Relaxed surfaces of AgAc2S (Cmcm)

Miller indices refer to the conventional cell with roughly a = 4.3 Å, b = 25.7 Å, c = 4.4 Å. A slab's termination, or an adsorbate's site, needn't be the most stable one. Unless it was free, the lattice is the bulk crystal's, which may come from another functional.

A (010) slab with Ac2Ag2 beyond the crystal's formula (6 Ac, 4 Ag and 2 S atoms), relaxed in r2SCAN+rVV10:
12
Lattice="4.3019 0 0 0 4.3944 0 0 0 32.3426" pbc="T T F"
Ac 0 3.296 7.944
Ag 2.151 1.099 8.921
Ag 2.151 3.296 10.743
Ac 0 1.099 11.66
Ac 2.151 3.296 14.598
S 0 1.099 14.73
S 2.151 3.296 17.613
Ac 0 1.099 17.745
Ac 2.151 3.296 20.683
Ag 0 1.099 21.599
Ag 0 3.296 23.422
Ac 2.151 1.099 24.399

A (010) slab (4 Ac, 2 Ag and 2 S atoms), relaxed in r2SCAN+rVV10:
8
Lattice="4.3019 0 0 0 4.3944 0 0 0 25.6938" pbc="T T F"
S 0 3.296 7.87
Ac 2.151 1.099 8.208
Ac 0 3.296 10.975
Ag 2.151 1.099 11.903
Ag 2.151 3.296 13.791
Ac 0 1.099 14.719
Ac 2.151 3.296 17.486
S 0 1.099 17.824

A (010) slab with Ac2S2 beyond the crystal's formula (6 Ac, 2 Ag and 4 S atoms), relaxed in r2SCAN+rVV10:
12
Lattice="4.3019 0 0 0 4.3944 0 0 0 31.7144" pbc="T T F"
S 2.151 1.099 7.873
Ac 0 3.296 8.08
Ac 2.151 1.099 11.017
S 0 3.296 10.954
Ac 0 3.296 13.978
Ag 2.151 1.099 14.907
Ag 2.151 3.296 16.808
Ac 0 1.099 17.736
Ac 2.151 3.296 20.698
S 0 1.099 20.76
Ac 0 1.099 23.635
S 2.151 3.296 23.841

A (010) slab with Ac4Ag2 beyond the crystal's formula (8 Ac, 4 Ag and 2 S atoms), relaxed in r2SCAN+rVV10:
14
Lattice="4.3019 0 0 0 4.3944 0 0 0 38.1778" pbc="T T F"
Ac 0 1.099 8.339
Ac 2.151 3.296 10.812
Ag 0 1.099 11.874
Ag 0 3.296 13.756
Ac 2.151 1.099 14.592
Ac 0 3.296 17.512
S 2.151 1.099 17.655
S 0 3.296 20.523
Ac 2.151 1.099 20.666
Ac 0 3.296 23.586
Ag 2.151 1.099 24.422
Ag 2.151 3.296 26.304
Ac 0 1.099 27.366
Ac 2.151 3.296 29.839

A (010) slab with Ac4S2 beyond the crystal's formula (8 Ac, 2 Ag and 4 S atoms), relaxed in r2SCAN+rVV10:
14
Lattice="4.3019 0 0 0 4.3944 0 0 0 37.5496" pbc="T T F"
Ac 0 1.099 8.087
Ac 2.151 3.296 10.784
S 0 1.099 11.013
S 2.151 3.296 13.823
Ac 0 1.099 13.977
Ac 2.151 3.296 16.908
Ag 0 1.099 17.822
Ag 0 3.296 19.727
Ac 2.151 1.099 20.642
Ac 0 3.296 23.572
S 2.151 1.099 23.727
S 0 3.296 26.537
Ac 2.151 1.099 26.765
Ac 0 3.296 29.463
